Relaxed crystal structures

HfSiTe4 (Cmc21), relaxed in HSE06+D3:
{"group": "Cmc2_1", "cell": {"a": 3.899, "b": 15.282, "c": 10.686}, "sites": [["Hf", "4a", 0, 0.1511, 0], ["Si", "4a", 0, 0.2692, 0.19], ["Te", "4a", 0, 0.1215, 0.7223], ["Te", "4a", 0, 0.2175, 0.4208], ["Te", "4a", 0, 0.4002, 0.6918], ["Te", "4a", 0, 0.4893, 0.4699]]}

HfGeTe4 (Pmn21), relaxed in HSE06+D3:
{"group": "Pmn2_1", "cell": {"a": 3.911, "b": 8.258, "c": 10.739}, "sites": [["Hf", "2a", 0, 0.8105, 0], ["Ge", "2a", 0, 0.0366, 0.1894], ["Te", "2a", 0, 0.7529, 0.7247], ["Te", "2a", 0, 0.9425, 0.4258], ["Te", "2a", 0, 0.2926, 0.6899], ["Te", "2a", 0, 0.4466, 0.4647]]}

GaAlTe4 (Cm), relaxed in HSE06+D3:
{"group": "Cm", "cell": {"a": 12.035, "b": 4.104, "c": 7.206, "beta": 95.35}, "sites": [["Al", "2a", 0.9516, 0, 0.19], ["Ga", "2a", 0.0629, 0, 0.805], ["Te", "2a", 0.1589, 0, 0.1369], ["Te", "2a", 0.8554, 0, 0.8599], ["Te", "2a", 0.3991, 0, 0.4063], ["Te", "2a", 0.6165, 0, 0.5888]]}

ThGeTe4 (Cmc21), relaxed in HSE06+D3:
{"group": "Cmc2_1", "cell": {"a": 4.177, "b": 15.807, "c": 11.207}, "sites": [["Th", "4a", 0, 0.1507, 0], ["Ge", "4a", 0, 0.2763, 0.2128], ["Te", "4a", 0, 0.1141, 0.7253], ["Te", "4a", 0, 0.2088, 0.4309], ["Te", "4a", 0, 0.4071, 0.6948], ["Te", "4a", 0, 0.4967, 0.4813]]}

WMoTe4 (P-6m2), relaxed in HSE06+D3:
{"group": "P-6m2", "cell": {"a": 3.436, "c": 14.977}, "sites": [["Mo", "1c", "1/3", "2/3", 0], ["W", "1d", "1/3", "2/3", 0.5], ["Te", "2i", "2/3", "1/3", 0.1204], ["Te", "2i", "2/3", "1/3", 0.3787]]}

GaTaTe4 (Cmc21), relaxed in HSE06+D3:
{"group": "Cmc2_1", "cell": {"a": 3.786, "b": 14.932, "c": 10.863}, "sites": [["Ta", "4a", 0, 0.1505, 0], ["Ga", "4a", 0, 0.2778, 0.176], ["Te", "4a", 0, 0.1098, 0.7357], ["Te", "4a", 0, 0.2197, 0.4259], ["Te", "4a", 0, 0.3928, 0.6833], ["Te", "4a", 0, 0.4902, 0.4708]]}
